Relaxed point defects in Pb9TiO11 (P4)

Each is one defect in a periodic cell, named by the atoms that it adds and removes. Nearby atoms may have rearranged, and its site needn't be the most stable one. Unless it was free, the lattice is the bulk crystal's, which may come from another functional.

O in place of one Ti atom (O34Pb27Ti2, charge -2), loosely relaxed in r2SCAN+rVV10:
63
Lattice="0 8.9594 4.7412 -8.9594 0 4.7412 8.9594 0 9.4824" pbc="T T T"
Pb -0.005 0.042 0.268
Pb -2.744 0.67 2.627
Pb 0.713 2.799 2.638
O -3.7 2.58 3.448
O -1.019 1.794 3.703
O 1.773 1.201 3.774
O 0.022 4.537 4.005
Pb -5.365 2.073 4.944
Pb 0.013 0.167 5.004
Pb -2.147 3.59 4.992
Pb 3.674 2.013 5.05
O -4.455 4.374 5.148
Pb 1.722 5.452 5.197
Pb -2.755 0.793 7.433
Pb 6.204 0.785 7.442
Pb 0.864 2.759 7.406
Pb -0.817 6.298 7.526
Pb 2.722 8.183 7.47
O -5.264 4.778 7.804
Ti 4.485 4.439 7.958
O 3.659 6.17 8.45
O -0.905 1.727 8.462
O 5.299 2.696 8.501
O 2.785 3.631 8.516
O -6.214 3.865 8.457
O -5.413 6.068 8.465
O 1.795 1.022 8.582
O -3.556 2.493 8.577
O 0.12 4.505 8.647
O -2.513 5.425 8.604
O -4.534 8.769 8.612
O -7.911 7.233 8.686
O 1.028 7.321 8.707
O -1.741 8.06 8.737
Pb 0.01 0.026 9.683
Pb -2.012 3.593 9.744
Pb 3.587 1.872 9.829
Pb 7.051 3.566 9.806
Pb 1.922 5.384 9.818
Pb -3.567 6.928 9.819
Pb 5.361 7.022 9.815
O 4.519 4.423 10.735
O -4.451 4.381 10.964
Pb 0.721 2.723 12.06
Pb 8.203 6.25 12.137
Pb 2.727 8.207 12.096
Pb -0.825 6.224 12.165
Ti 4.477 4.436 12.531
O 2.674 3.646 12.901
O 6.291 5.236 12.922
O 3.683 6.225 12.908
O 1.693 1.009 13.224
O -2.739 5.26 13.214
O -1.039 1.736 13.323
O 1.018 7.239 13.259
O 7.25 7.915 13.324
O -0.008 4.459 13.386
O -1.776 7.94 13.356
O 4.473 8.913 13.435
O -4.549 8.87 13.485
Pb 2.05 5.335 14.396
Pb 5.337 6.85 14.43
Pb 2.663 8.189 16.87

O in place of one Pb atom (O34Pb26Ti3, charge +2), loosely relaxed in r2SCAN+rVV10:
63
Lattice="0 8.9594 4.7412 -8.9594 0 4.7412 8.9594 0 9.4824" pbc="T T T"
Pb 0.064 0.092 0.399
Pb -2.781 0.813 2.614
O 1.715 1.022 3.228
O -3.748 2.753 3.58
O -1.195 1.696 3.818
O -0.067 4.777 4.204
Pb 0.003 0.133 4.794
Pb 3.533 1.868 4.938
Pb -1.897 3.492 4.992
Pb -5.377 1.9 5.082
O -4.366 4.222 5.977
O -7.339 2.253 7.248
Pb -2.694 0.848 7.327
Pb -0.742 6.287 7.291
Pb 0.976 2.832 7.419
Pb 6.238 0.93 7.597
Ti -4.356 4.39 7.726
O -5.376 6.048 7.911
O -6.481 3.201 7.986
O -2.747 5.21 8.213
O -3.7 2.674 8.448
O 1.106 7.297 8.436
O 1.763 0.998 8.528
O -0.942 1.868 8.474
O 3.733 6.203 8.649
O -1.712 7.879 8.579
O -4.482 8.815 8.619
O 2.754 3.715 8.714
O -0.002 4.59 8.651
O -7.775 7.211 8.749
O 5.298 2.754 8.775
Ti 4.527 4.475 8.973
Pb -7.015 5.215 9.152
Pb -3.553 6.994 9.599
Pb 0.002 0.078 9.723
Pb -1.817 3.572 9.678
Pb 1.707 5.554 9.843
Pb 3.475 1.697 9.892
O -5.275 4.344 9.88
Pb 5.423 7.351 9.874
Pb 7.364 3.548 10.053
O 4.406 4.534 10.83
Pb -6.039 7.851 11.979
Pb 0.848 2.761 12.22
Pb 2.708 8.073 12.193
Pb -0.891 6.213 12.295
Pb 8.076 6.345 12.253
Ti 4.466 4.459 12.665
O 6.178 5.266 13.142
O 2.751 3.695 13.245
O 3.677 6.165 13.266
O -1.779 8.08 13.327
O -4.503 8.936 13.263
O 1.733 1.024 13.361
O 0.951 7.207 13.383
O 7.243 8.038 13.427
O -0.954 1.823 13.462
O 0.038 4.481 13.521
O 4.46 8.92 13.48
O -2.705 5.318 13.561
Pb 1.911 5.393 14.616
Pb 5.389 7.036 14.572
Pb 2.682 8.207 16.861

O in place of one Pb atom (O34Pb26Ti3, charge -2), loosely relaxed in r2SCAN+rVV10:
63
Lattice="0 8.9594 4.7412 -8.9594 0 4.7412 8.9594 0 9.4824" pbc="T T T"
Pb 0.912 2.708 2.448
Pb -2.719 0.913 2.713
O 0.069 4.427 3.72
O 1.863 0.878 3.839
O -0.901 1.745 3.797
O -3.553 2.7 3.985
Pb 0.045 0 4.918
Pb 3.648 1.937 4.929
Pb 0.023 8.934 4.916
Pb -5.389 1.659 5.019
Pb -1.683 3.547 5.059
O -4.517 4.484 5.966
Pb -2.654 0.799 7.27
Pb -0.796 6.283 7.25
Pb 6.252 0.949 7.414
Pb 0.921 2.766 7.361
Pb 2.775 8.105 7.399
Ti -4.474 4.456 7.949
O -3.601 2.688 8.16
O -6.222 3.592 8.224
O -2.677 5.33 8.15
O -5.336 6.233 8.194
O -0.942 1.779 8.418
O -7.997 7.164 8.434
O 5.253 2.763 8.452
O 2.701 3.756 8.491
O 0.984 7.173 8.498
O -1.729 7.984 8.469
O -4.524 8.898 8.515
O -4.39 0.037 8.582
O 1.815 1.067 8.555
O -0.014 4.523 8.555
O 3.68 6.315 8.55
O 4.485 0.056 8.663
Ti 4.497 4.549 8.702
Pb -1.963 3.614 9.617
Pb -7.022 5.341 9.603
Pb -3.591 6.956 9.622
Pb 0.015 0.122 9.714
Pb 3.549 1.836 9.805
Pb 1.728 5.426 9.779
Pb 7.091 3.534 9.921
O -4.413 4.492 9.888
Pb 5.418 7.26 9.852
O 4.483 4.475 10.443
Pb 8.092 6.174 12.049
Pb 0.957 2.813 12.249
Pb 2.725 8.013 12.223
Pb -0.746 6.304 12.307
O 1.73 0.93 13.185
O 2.893 3.464 13.23
O -0.949 1.845 13.335
O -2.669 5.351 13.341
O 3.819 6.266 13.272
O 0.906 7.416 13.315
O -1.766 8.024 13.347
O 7.17 8.119 13.283
O 6.267 5.245 13.41
O 0.076 4.524 13.632
Ti 4.366 4.531 13.613
Pb 5.489 7.24 14.555
O 0.442 4.718 15.061
Pb 2.668 8.03 16.689

O in place of one Pb atom (O34Pb26Ti3, charge -4), loosely relaxed in r2SCAN+rVV10:
63
Lattice="0 8.9594 4.7412 -8.9594 0 4.7412 8.9594 0 9.4824" pbc="T T T"
Pb 0.083 0.108 0.205
Pb -2.736 1.124 2.62
O -4.335 0.06 3.748
O 1.854 0.831 3.727
O -1.016 1.812 3.803
O -3.672 2.829 4.007
O -0.027 4.451 4.004
Pb 0.019 0.081 4.799
Pb 3.547 1.766 4.946
Pb -5.455 1.565 4.962
Pb 1.888 5.374 5.072
Pb -1.773 3.5 5.168
O -4.643 4.447 6.222
Pb -7.874 3.336 7.028
Pb -0.819 6.245 7.239
Pb -2.676 0.812 7.31
Pb 6.297 0.855 7.346
Pb 2.725 8.077 7.308
Pb 0.905 2.635 7.354
O -3.601 2.632 8.345
Ti -4.432 4.45 8.266
O -2.664 5.325 8.272
O -1.71 8.029 8.31
O 5.377 2.731 8.351
O 2.723 3.623 8.371
O -5.331 6.221 8.417
O 3.598 6.232 8.403
O 0.95 7.131 8.443
O 1.856 0.93 8.545
O -0.906 1.708 8.501
O -6.239 3.598 8.486
O 0.018 4.44 8.517
Ti 4.504 4.47 8.492
O 4.542 0.04 8.613
O -8.068 7.183 8.664
Pb -3.516 7.221 9.573
Pb -1.876 3.573 9.707
Pb 1.789 5.386 9.679
Pb 5.409 7.134 9.733
Pb 3.602 1.786 9.757
O -4.357 4.434 10.114
O 4.485 4.464 10.236
Pb -0.84 6.307 11.957
Pb 1.052 2.8 12.069
Pb 8.112 6.156 12.2
Pb 2.778 7.912 12.193
O -0.168 4.465 12.963
O 0.821 7.363 13.026
O -0.894 1.809 13.148
O -2.76 5.404 13.082
O 1.739 0.959 13.179
O -1.807 7.991 13.282
O -4.443 8.914 13.266
O 2.761 3.562 13.387
O 7.194 8.143 13.366
O 3.715 6.321 13.521
O 6.146 5.3 13.687
Ti 4.256 4.556 13.894
Pb -1.661 3.633 14.327
Pb 0.021 8.887 14.388
Pb 5.51 7.317 14.661
O 1.243 5.499 15.992
Pb 2.395 7.308 16.394

O in place of one Pb atom (O34Pb26Ti3, charge +3, atomic moments summing to 0.9 μB), loosely relaxed in r2SCAN+rVV10:
63
Lattice="0 8.9594 4.7412 -8.9594 0 4.7412 8.9594 0 9.4824" pbc="T T T"
Pb 0.055 0.09 0.39
Pb -2.801 0.803 2.597
O 1.744 1.047 3.294
O -3.756 2.74 3.573
O -1.194 1.688 3.779
O -0.052 4.793 4.287
Pb -0.039 0.112 4.766
Pb -5.377 1.901 5.048
Pb 3.597 1.898 5.032
Pb -1.92 3.482 4.984
O -4.347 4.19 6.013
O -7.286 2.253 7.315
Pb -0.78 6.284 7.273
Pb 2.932 7.875 7.28
Pb -2.691 0.858 7.373
Pb 0.965 2.803 7.405
Pb 6.25 0.915 7.568
Ti -4.347 4.4 7.757
O -5.373 6.055 7.927
O -6.448 3.207 8.038
O -2.744 5.232 8.243
O 1.075 7.315 8.422
O 1.768 0.98 8.524
O -0.932 1.866 8.496
O -3.679 2.694 8.499
O 0.002 4.593 8.597
O 3.7 6.205 8.644
O -1.741 7.891 8.569
O -4.489 8.833 8.611
O 5.297 2.754 8.733
O 2.746 3.7 8.686
O -7.762 7.233 8.761
Ti 4.518 4.467 8.934
Pb -7.006 5.25 9.193
Pb -3.573 7.006 9.609
Pb 0.01 0.069 9.727
Pb -1.785 3.581 9.697
Pb 1.699 5.536 9.819
Pb 3.485 1.687 9.868
O -5.269 4.375 9.922
Pb 5.427 7.327 9.889
Pb 7.346 3.541 10.022
O 4.404 4.52 10.797
Pb 0.851 2.76 12.198
Pb 2.689 8.066 12.182
Pb -0.897 6.225 12.287
Pb 8.096 6.317 12.272
Ti 4.458 4.459 12.629
O 6.174 5.242 13.135
O 2.756 3.69 13.231
O 3.675 6.152 13.238
O -1.782 8.079 13.345
O -4.503 8.955 13.311
O 1.734 1.035 13.354
O -0.949 1.81 13.436
O 0.946 7.199 13.381
O 7.245 8.024 13.412
O 4.464 8.913 13.437
O 0.027 4.478 13.491
O -2.723 5.325 13.528
Pb 5.38 7.041 14.538
Pb 1.898 5.388 14.596
Pb 2.678 8.212 16.854

O in place of one Pb atom (O34Pb26Ti3, charge +1, atomic moments summing to 0.8 μB), loosely relaxed in r2SCAN+rVV10:
63
Lattice="0 8.9594 4.7412 -8.9594 0 4.7412 8.9594 0 9.4824" pbc="T T T"
Pb 0.068 0.065 0.363
Pb -2.808 0.784 2.638
O 1.754 1.075 3.304
O -3.776 2.757 3.58
O -1.196 1.702 3.785
O -0.076 4.743 4.068
Pb -0.013 0.152 4.794
Pb -1.824 3.534 4.939
Pb 3.646 1.912 4.991
Pb -5.386 1.921 5.094
O -4.564 4.286 6.016
Pb -2.675 0.83 7.293
Pb -0.783 6.301 7.278
O -7.281 2.332 7.36
Pb 0.957 2.799 7.416
Pb 6.245 0.907 7.563
Ti -4.43 4.421 7.782
O -5.385 6.097 8.104
O -6.433 3.251 8.16
O -2.757 5.224 8.175
O -3.646 2.645 8.348
O 1.091 7.333 8.441
O 1.778 0.98 8.52
O -0.918 1.842 8.464
O -0.012 4.595 8.601
O 3.707 6.193 8.611
O -1.723 7.88 8.583
O 5.287 2.748 8.744
O 2.743 3.699 8.684
O -7.874 7.258 8.658
O -4.49 8.82 8.671
Ti 4.51 4.468 8.944
Pb -7.025 5.271 9.535
Pb -1.861 3.572 9.629
Pb -3.585 6.951 9.621
Pb 0.008 0.059 9.71
Pb 1.691 5.547 9.799
Pb 3.477 1.681 9.882
O -4.946 4.256 9.864
Pb 5.433 7.334 9.859
Pb 7.348 3.52 10.048
O 4.393 4.523 10.801
Pb -6.057 7.91 11.984
Pb 0.841 2.76 12.204
Pb 8.147 6.342 12.23
Pb 2.699 8.058 12.169
Pb -0.872 6.192 12.307
Ti 4.446 4.457 12.646
O 6.137 5.26 13.128
O 2.727 3.707 13.224
O 3.657 6.17 13.237
O -4.469 8.91 13.243
O -1.764 8.05 13.331
O 1.741 1.048 13.35
O -0.967 1.806 13.439
O 0.957 7.203 13.367
O 7.214 8.031 13.401
O 4.456 8.92 13.445
O 0.024 4.458 13.541
O -2.722 5.306 13.542
Pb 5.389 7.025 14.536
Pb 1.936 5.373 14.631
Pb 2.697 8.172 16.878

Ti in place of one O atom (O32Pb27Ti4, charge +2), loosely relaxed in r2SCAN+rVV10:
63
Lattice="0 8.9594 4.7412 -8.9594 0 4.7412 8.9594 0 9.4824" pbc="T T T"
Pb -0.083 0.006 0.238
Pb 0.592 2.478 2.399
Pb -2.8 0.778 2.591
O -3.587 2.788 3.599
O -0.957 1.57 3.681
O 0.179 4.361 3.711
O -4.343 0.148 4.056
O 1.897 2.27 4.297
Pb -1.866 3.569 4.946
Pb -5.317 1.954 5.073
Pb 3.979 1.891 5.298
O -3.952 4.468 5.936
Pb -2.59 0.75 7.344
O -6.218 4.433 7.346
Pb 6.288 0.842 7.416
Pb 0.853 2.806 7.352
Pb -0.935 6.206 7.36
Ti -4.294 4.332 7.671
Pb -6.148 8.057 7.659
Pb 2.658 8.357 7.975
O -3.672 2.666 8.199
O 1.823 0.992 8.34
O 5.222 2.772 8.545
O 2.692 3.757 8.548
O -2.915 5.353 8.456
O -0.943 1.754 8.559
O -8.095 7.275 8.626
O -1.872 7.915 8.55
O -0.14 4.472 8.7
O 3.665 6.304 8.676
O 0.764 7.109 8.651
O -4.14 0.049 8.77
Ti 4.412 4.521 8.789
Ti -6.888 4.137 8.991
Pb 3.517 1.637 9.738
Pb -1.876 3.523 9.716
Pb 7.214 3.542 9.747
O -5.202 4.211 9.765
Pb -0.235 8.847 9.763
Pb 1.625 5.4 9.868
Pb -3.634 7.133 9.865
Pb 5.611 7.208 9.862
Pb -6.704 6.51 10.387
O 4.5 4.447 10.663
Pb 2.796 8.095 11.966
Pb 0.954 2.665 12.143
Pb -0.842 6.16 12.132
Pb 8.249 6.235 12.093
Ti 4.579 4.466 12.503
O 6.326 5.248 13.036
O 3.831 6.161 13.003
O 2.897 3.691 13.11
O 1.082 7.214 13.099
O 7.177 7.986 13.217
O -0.943 1.786 13.265
O -2.767 5.269 13.262
O -1.592 7.907 13.305
O 4.475 8.918 13.311
O 1.821 0.995 13.398
O 0.073 4.448 13.393
Pb 1.983 5.451 14.394
Pb 5.436 7.033 14.419
Pb 0.173 8.928 14.378

Ti in place of one O atom (O32Pb27Ti4, charge +4), loosely relaxed in r2SCAN+rVV10:
63
Lattice="0 8.9594 4.7412 -8.9594 0 4.7412 8.9594 0 9.4824" pbc="T T T"
Pb -2.586 0.942 2.69
O -3.632 2.738 3.732
O -4.359 0.028 3.8
O -0.637 2.031 3.924
O 1.855 1.325 3.96
Ti 0.956 3.174 4.277
O 0.009 4.727 4.516
Pb -0.036 8.731 4.655
Pb -5.382 1.763 4.899
Pb 0.074 0.036 5.08
Pb 3.747 1.884 5.257
Pb -2.192 3.651 5.294
O -4.432 4.469 6.205
Pb -8.091 2.091 6.649
Pb 6.258 0.887 7.274
Pb -0.822 6.359 7.408
Pb -2.687 0.927 7.5
Pb 0.905 2.798 7.5
Pb 2.912 8.175 7.582
Ti -4.455 4.581 7.947
O -7.862 7.078 8.203
O 1.798 0.966 8.513
O 5.325 2.784 8.499
O -2.749 5.362 8.477
O -5.193 6.315 8.476
O -0.957 1.88 8.613
O -3.742 2.885 8.603
O 2.794 3.731 8.599
O 3.781 6.258 8.607
O 1.064 7.35 8.6
O -1.671 8.138 8.649
O 0.024 4.605 8.657
Ti 4.542 4.502 8.826
O -4.373 0.093 8.874
O -6.246 3.928 8.901
Pb 3.593 1.679 9.747
Pb 7.325 3.434 9.717
Pb -1.773 3.666 9.789
Pb 1.766 5.504 9.841
Pb -3.47 7.251 9.763
Pb -6.951 5.929 9.911
Pb 5.587 7.229 9.914
O 4.566 4.447 10.703
Pb 0.943 2.668 12.007
Pb 8.188 5.951 12.09
Pb 2.718 8.065 12.097
Pb -0.812 6.214 12.205
Ti 4.507 4.45 12.536
O 7.161 7.843 12.867
O 1.831 0.877 13.124
O -0.915 1.673 13.136
O 2.87 3.616 13.077
O 3.77 6.126 13.091
O 6.215 5.161 13.193
O 0.114 4.375 13.337
O 1.028 7.152 13.334
O -1.706 8.044 13.294
O 4.518 8.941 13.266
O -2.65 5.277 13.377
Pb 5.497 7.12 14.333
Pb 1.954 5.32 14.481
Pb 0.074 8.956 14.463
Pb 2.867 8.095 16.693

Ti in place of one O atom (O32Pb27Ti4, charge +6), loosely relaxed in r2SCAN+rVV10:
63
Lattice="0 8.9594 4.7412 -8.9594 0 4.7412 8.9594 0 9.4824" pbc="T T T"
Pb 0.097 0.132 0.264
Pb -2.642 0.893 2.4
Pb 0.148 3.043 2.621
O 2.067 1.587 3.365
O -1.225 1.888 3.933
O -0.316 4.635 4.127
Pb 0.108 0.072 4.818
Pb -5.131 1.417 4.853
Pb -2.213 3.661 5.033
Pb 3.633 1.544 5.186
Pb 1.538 5.515 5.205
O -6.167 3.397 5.565
Pb 0.849 2.781 7.34
Ti -5.887 2.934 7.28
Pb 6.256 0.706 7.381
Pb -2.614 0.814 7.436
Pb -0.768 6.248 7.428
Ti 4.508 4.359 7.849
O -4.226 2.936 8.156
O -6.371 4.401 8.209
O 3.806 6.134 8.239
O -4.217 8.784 8.217
O 5.29 2.623 8.332
O 1.737 1.005 8.401
O 2.802 3.652 8.361
O 1.132 7.348 8.435
O -1.565 8.089 8.443
O -1.037 1.885 8.606
O 0.085 4.555 8.714
O -2.745 5.333 8.708
O -8.023 7.255 8.673
Ti -4.479 4.764 8.98
O -5.244 6.45 9.065
Pb 7.096 3.547 9.566
Pb 0.056 0.033 9.672
Pb 3.534 1.787 9.674
Pb 2.047 5.428 9.713
Pb 5.508 6.963 9.658
Pb -3.271 7.452 9.82
Pb -1.544 3.638 9.92
O 4.548 4.473 10.43
O -4.524 4.217 10.72
Pb -6.039 7.991 11.996
Pb 0.912 2.666 12.131
Pb -0.71 6.244 12.062
Pb 2.666 8.037 12.059
Ti 4.574 4.5 12.208
Pb 8.085 6.421 12.187
O 4.922 2.776 12.896
O 6.071 5.348 12.926
O 3.3 5.636 12.902
O -2.686 5.172 12.967
O -0.867 1.721 13.094
O 1.973 0.963 13.216
O 0.984 7.275 13.25
O -1.683 7.97 13.213
O 0.163 4.454 13.344
O 4.394 8.718 13.357
O -4.43 8.94 13.406
O 7.152 8.003 13.533
Pb 5.31 7.017 14.445
Pb 1.763 5.474 14.581
Pb 2.734 7.921 16.882

Ti in place of one O atom (O32Pb27Ti4, charge +3, atomic moments summing to 0.6 μB), loosely relaxed in r2SCAN+rVV10:
63
Lattice="0 8.9594 4.7412 -8.9594 0 4.7412 8.9594 0 9.4824" pbc="T T T"
Pb -2.665 0.708 2.579
Pb 0.84 2.674 2.551
Pb 2.588 0.108 3.265
O -0.813 1.641 3.661
O -3.553 2.543 3.655
O 0.115 4.651 3.689
O 1.942 3.097 4.498
Pb -5.337 1.646 4.946
Pb -1.786 3.513 4.908
Pb 0.129 8.78 4.989
O -4.077 4.314 5.702
Pb 2.53 6.351 6.817
O -6.194 4.99 7.211
Pb -0.827 6.27 7.312
Pb -2.825 0.786 7.419
Pb 6.344 0.786 7.436
Pb 0.889 2.781 7.36
Ti -4.343 4.492 7.462
O -2.891 5.474 8.122
O -3.891 2.859 8.195
O 1.791 0.881 8.351
O -1.085 1.765 8.488
O -4.491 8.609 8.497
O 5.295 2.598 8.616
O 2.748 3.617 8.638
O 0.974 7.076 8.559
O -1.717 7.942 8.609
O -0.147 4.496 8.662
O 3.736 6.065 8.766
Ti -6.929 5.045 8.873
O -4.367 0.305 9.045
Ti 4.54 4.312 8.993
O -7.363 6.909 8.951
Pb -1.896 3.542 9.599
O -5.147 4.995 9.573
Pb 3.506 1.495 9.729
Pb 7.37 3.41 9.822
Pb -3.501 7.009 9.751
Pb -0.064 8.908 9.772
Pb 1.649 5.336 9.907
Pb 5.396 7.268 9.894
Pb -5.077 2.531 10.145
O 4.488 4.207 10.83
Pb 8.003 6.141 11.935
Pb 2.716 8.027 11.957
Pb 0.869 2.553 12.054
Pb -1.032 6.116 12.099
Ti 4.503 4.27 12.664
O 6.281 5.137 12.981
O 3.738 5.996 13.025
O 0.866 7.155 13.023
O 2.822 3.448 13.128
O 1.77 0.778 13.182
O -0.027 4.33 13.2
O 4.522 8.789 13.24
O 7.396 7.835 13.26
O -1.872 7.912 13.25
O -0.86 1.632 13.366
O -2.745 5.158 13.437
Pb 1.828 5.34 14.283
Pb 0.006 8.869 14.275
Pb 5.421 6.926 14.363
Pb 2.665 8.009 16.805

Ti in place of one O atom (O32Pb27Ti4, charge +5, atomic moments summing to 0.7 μB), loosely relaxed in r2SCAN+rVV10:
63
Lattice="0 8.9594 4.7412 -8.9594 0 4.7412 8.9594 0 9.4824" pbc="T T T"
Pb -2.628 0.935 2.641
O -3.61 2.743 3.722
O -4.376 0.015 3.772
O -0.603 2.03 3.835
O 1.864 1.289 3.943
Ti 0.945 3.134 4.371
O 0.024 4.694 4.491
Pb -0.024 8.794 4.686
Pb -5.344 1.773 4.895
Pb 3.782 1.874 5.232
Pb -2.232 3.672 5.298
O -4.422 4.448 6.186
Pb -8.052 1.964 6.672
Pb 6.259 0.913 7.316
Pb -0.812 6.352 7.387
Pb -2.674 0.916 7.474
Pb 0.91 2.806 7.487
Pb 2.953 8.118 7.575
Ti -4.452 4.571 7.931
O -7.903 7.13 8.325
O -2.751 5.36 8.437
O 1.785 0.993 8.492
O 5.333 2.78 8.53
O -5.222 6.287 8.461
O -0.938 1.891 8.577
O -3.742 2.879 8.58
O 2.793 3.729 8.588
O 0.025 4.588 8.632
O 3.785 6.257 8.633
O 1.066 7.334 8.584
O -1.678 8.141 8.607
O -6.291 3.882 8.846
Ti 4.548 4.493 8.839
O -4.364 0.085 8.856
Pb 0.068 0.01 9.715
Pb 3.578 1.681 9.748
Pb 7.346 3.471 9.724
Pb -3.472 7.239 9.728
Pb -1.779 3.663 9.767
Pb 1.758 5.488 9.837
Pb 0.058 8.947 9.801
Pb -6.916 5.899 9.921
Pb 5.6 7.238 9.913
O 4.562 4.451 10.714
Pb 0.95 2.685 12.007
Pb 8.15 6.022 12.138
Pb 2.723 8.067 12.093
Pb -0.814 6.23 12.194
Ti 4.503 4.459 12.549
O 7.208 7.893 13.01
O 2.88 3.612 13.086
O 3.75 6.128 13.102
O 1.825 0.902 13.157
O -0.899 1.702 13.16
O 6.202 5.202 13.215
O 0.119 4.4 13.315
O 1.033 7.166 13.333
O -1.704 8.055 13.29
O 4.511 8.936 13.279
O -2.654 5.285 13.379
Pb 5.45 7.125 14.385
Pb 1.936 5.333 14.463
Pb 2.83 8.097 16.711

Ti in place of one Pb atom (O33Pb26Ti4, charge +2), relaxed in r2SCAN+rVV10:
63
Lattice="0 8.9594 4.7412 -8.9594 0 4.7412 8.9594 0 9.4824" pbc="T T T"
Pb 0.089 0.058 0.306
Pb -2.683 0.897 2.678
Ti 0.961 2.77 3.175
O -0.747 1.875 3.724
O 1.822 1.108 3.772
O -3.571 2.771 3.755
O 0.134 4.41 3.872
Pb 0.057 0.052 4.968
Pb 3.621 1.868 5.039
Pb -1.824 3.588 5.032
Pb 1.888 5.433 5.023
Pb -5.429 1.872 5.083
O -4.404 4.471 6.086
O -8.055 2.838 6.174
Pb -2.66 0.945 7.421
Pb -0.836 6.29 7.411
Pb 6.262 0.926 7.504
Pb 0.957 2.828 7.493
Pb 2.825 8.059 7.465
Ti -4.453 4.491 7.82
O -6.24 3.648 8.412
O -2.758 5.318 8.426
O -3.68 2.825 8.516
O -5.269 6.146 8.499
O 1.788 0.999 8.566
O -0.937 1.886 8.586
O 5.273 2.757 8.643
O -7.94 7.161 8.609
O 1.021 7.272 8.573
O -1.716 8.045 8.605
O -4.427 8.928 8.638
O -4.448 0.081 8.692
O 2.782 3.737 8.723
O 0.001 4.585 8.706
O 3.73 6.236 8.693
Ti 4.621 4.477 8.955
Pb 0.038 0.048 9.741
Pb -3.523 7.151 9.742
Pb -1.81 3.635 9.771
Pb 3.53 1.705 9.862
Pb 1.775 5.496 9.883
Pb 5.491 7.317 9.88
Pb 7.588 3.488 10.002
O 4.571 4.481 10.83
Pb 0.928 2.707 12.147
Pb -0.839 6.259 12.237
Pb 8.161 6.303 12.169
Pb 2.727 8.076 12.182
Ti 4.56 4.471 12.663
O 2.883 3.646 13.177
O 6.287 5.273 13.211
O 3.775 6.148 13.174
O 1.819 0.937 13.275
O -0.896 1.785 13.34
O 7.231 8.026 13.319
O -1.744 8.099 13.32
O 0.101 4.492 13.374
O -2.696 5.354 13.432
O 0.994 7.221 13.363
O 4.475 8.931 13.43
Pb 5.448 7.092 14.516
Pb 1.938 5.299 14.579
Pb 2.762 8.084 16.897

Pb in place of one O atom (O32Pb28Ti3, charge +2), loosely relaxed in r2SCAN+rVV10:
63
Lattice="0 8.9594 4.7412 -8.9594 0 4.7412 8.9594 0 9.4824" pbc="T T T"
Pb -2.747 0.897 2.505
Pb 0.852 2.726 2.599
O -3.722 2.796 3.583
O -1.015 1.796 3.661
O -4.515 0.094 3.79
O 1.673 0.959 3.763
O -0.003 4.462 3.836
Pb -0.098 0.043 4.942
Pb -5.401 1.87 4.903
Pb -1.872 3.558 4.888
Pb -0.017 8.887 4.973
Pb 3.411 1.653 5.081
Pb 1.753 5.391 5.051
Pb -5.012 4.72 6.698
Pb 6.276 0.849 7.352
Pb 0.968 2.708 7.357
Pb 2.627 8.037 7.4
Pb -2.772 0.979 7.491
Pb -0.955 6.158 7.527
Ti 4.418 4.491 8.063
O 5.326 2.774 8.421
O 1.856 0.931 8.5
O -0.834 1.723 8.491
O 3.58 6.213 8.539
O -7.979 7.138 8.494
O -1.882 8.051 8.506
O -4.585 0.008 8.61
O 2.763 3.629 8.568
O -6.068 3.67 8.578
O 0.094 4.403 8.641
O -5.155 6.156 8.641
O 0.855 7.182 8.594
O -3.479 2.662 9.026
O -2.529 5.316 9.114
Ti -4.12 4.397 9.199
Pb 7.151 3.581 9.636
Pb 3.614 1.794 9.747
Pb 1.838 5.393 9.848
Pb 5.375 7.135 9.755
Pb -3.606 7.455 9.846
Pb -1.369 3.351 9.972
O 4.469 4.486 10.662
O -4.707 4.539 10.997
Pb -1.079 6.289 11.922
Pb 8.099 6.211 12.048
Pb 2.756 8.124 11.997
Pb 0.925 2.554 12.064
Ti 4.436 4.492 12.414
O 0.851 7.269 12.876
O -0.148 4.402 12.968
O 3.611 6.185 13.038
O 2.731 3.666 13.057
O 6.136 5.272 13.067
O -2.828 5.35 13.187
O 7.209 7.922 13.248
O -1.865 8.051 13.203
O 1.794 0.881 13.336
O -0.923 1.678 13.279
O 4.536 8.933 13.309
Pb 1.565 5.456 14.156
Pb 5.387 7.112 14.339
Pb 0.037 8.857 14.309
Pb 2.693 8.064 16.848

Pb in place of one O atom (O32Pb28Ti3, charge +4), loosely relaxed in r2SCAN+rVV10:
63
Lattice="0 8.9594 4.7412 -8.9594 0 4.7412 8.9594 0 9.4824" pbc="T T T"
Pb -2.697 0.866 2.467
Pb 0.784 2.66 2.613
O -3.707 2.771 3.504
O -4.511 0.048 3.69
O -1.015 1.798 3.711
O 1.701 0.958 3.775
O -0.047 4.455 3.842
Pb -5.404 1.801 4.796
Pb -1.913 3.562 4.858
Pb -0.013 8.901 4.92
Pb -0.052 0.03 4.973
Pb 1.626 5.399 5.042
Pb 3.442 1.675 5.055
Pb -5.105 4.576 6.674
Pb 6.235 0.895 7.36
Pb 0.937 2.732 7.385
Pb 2.671 8.026 7.404
Pb -2.74 0.947 7.452
Pb -0.927 6.186 7.55
Ti 4.443 4.478 8.259
O 1.792 0.922 8.499
O -0.9 1.742 8.521
O 5.307 2.738 8.534
O -6.101 3.745 8.534
O -5.084 6.083 8.494
O -7.953 7.121 8.467
O -1.83 8.075 8.523
O -4.526 0.041 8.617
O 2.736 3.633 8.601
O 3.619 6.228 8.585
O 0.88 7.179 8.582
O 0.043 4.422 8.686
O -3.617 2.887 8.77
O -2.609 5.368 9.13
Ti -4.242 4.532 9.367
Pb 7.167 3.549 9.724
Pb 3.56 1.761 9.776
Pb 5.406 7.172 9.783
Pb -3.543 7.508 9.818
Pb -1.479 3.385 9.939
Pb 1.812 5.415 9.865
O 4.479 4.472 10.568
O -4.611 4.492 11.12
Pb 0.876 2.603 12.041
Pb 8.11 6.226 11.993
Pb -1.046 6.25 12
Pb 2.734 8.125 12.031
Ti 4.474 4.462 12.332
O 2.766 3.643 13.018
O 6.151 5.259 12.965
O 3.645 6.132 13.013
O 0.909 7.169 13.084
O 1.783 0.872 13.212
O -0.029 4.454 13.166
O 7.217 7.935 13.194
O -1.821 8.041 13.204
O -0.932 1.722 13.264
O -2.769 5.313 13.264
O 4.501 8.909 13.32
Pb 1.701 5.41 14.133
Pb 5.421 7.095 14.3
Pb 0.007 8.895 14.378
Pb 2.675 8.08 16.765
